Relaxed structures: GaAs/In0.125Al0.125Ga0.75As on GaAs(001)

Each layer is strained to the substrate's lattice, and an alloy is one quasirandom cell.

A superlattice of the two layers (Al3As48Ga41In4), relaxed in r2SCAN:
96
Lattice="7.9917 0 0 0 7.9917 0 0 0 34.2349" pbc="T T T"
Ga 0.02 0.02 0.711
Ga 0.019 3.975 0.702
Ga 3.98 3.974 0.715
Ga 3.979 0.021 0.757
As 6.006 0.003 2.12
As 1.996 3.972 2.141
As 5.999 3.992 2.104
As 1.988 0.024 2.159
Ga 5.998 2 3.532
Ga 1.996 5.99 3.532
Ga 5.998 5.991 3.525
Ga 1.995 2.001 3.575
As 3.999 5.993 4.939
As 7.991 5.991 4.944
As 4.007 1.999 4.955
As 7.982 2 4.96
Ga 4 3.999 6.358
Ga 7.989 3.999 6.358
Ga 4 7.988 6.358
Ga 7.989 7.988 6.358
As 1.996 3.996 7.763
As 5.997 3.998 7.767
As 1.997 7.991 7.767
As 5.995 7.989 7.771
Ga 1.995 2.001 9.176
Ga 5.997 2.001 9.176
Ga 1.995 5.99 9.175
Ga 5.997 5.99 9.175
As 3.997 2.008 10.578
As 7.991 2 10.596
As 3.998 5.984 10.572
As 7.989 5.991 10.59
Ga 3.999 4 12
Ga 7.988 3.999 12.011
Ga 3.999 7.988 11.958
Ga 7.988 7.988 12.001
As 2.003 4.007 13.411
As 5.987 3.999 13.428
As 2.021 7.981 13.373
As 5.968 7.99 13.391
Ga 2.017 1.982 14.773
Ga 5.968 1.983 14.819
Ga 2.018 6.01 14.82
Ga 5.97 6.01 14.829
As 0.02 1.903 16.147
As 3.966 1.996 16.242
As 0.002 6.09 16.19
As 3.99 5.994 16.285
Al 0.023 0.022 17.672
Ga 3.972 0.019 17.688
In 0.024 3.978 17.673
Ga 3.967 3.975 17.688
As 6 0.1 19.045
As 1.993 0.001 19.147
As 5.901 3.9 19.133
As 2.084 3.998 19.233
Ga 2.013 1.981 20.606
Ga 5.976 1.979 20.597
Ga 2.018 6.012 20.612
In 5.983 6.017 20.587
As 3.996 1.982 22.036
As 7.989 1.995 22.012
As 0.088 5.994 22.094
As 3.915 6.003 22.117
Ga 0.014 0.016 23.47
Ga 3.984 0.015 23.472
Ga 0.013 3.977 23.468
Ga 3.984 3.975 23.471
As 2.011 0.014 24.883
As 2 3.984 24.9
As 5.992 3.996 24.882
As 5.982 7.988 24.864
Ga 2.011 1.988 26.291
Ga 5.975 1.986 26.288
Ga 2.016 6.006 26.295
Al 5.979 6.004 26.296
As 0.009 1.909 27.648
As 3.979 1.999 27.728
As 0 6.088 27.667
As 3.997 5.99 27.752
Al 0.023 0.016 29.157
Ga 3.978 0.014 29.162
In 0.021 3.986 29.172
Ga 3.971 3.979 29.17
As 5.999 0.092 30.53
As 2 0.001 30.623
As 5.895 3.905 30.63
As 2.091 4.001 30.719
Ga 2.019 1.979 32.085
Ga 5.972 1.973 32.079
Ga 2.025 6.019 32.096
In 5.978 6.022 32.086
As 0 1.993 33.484
As 3.996 1.973 33.526
As 0.095 5.998 33.574
As 3.909 6.015 33.619
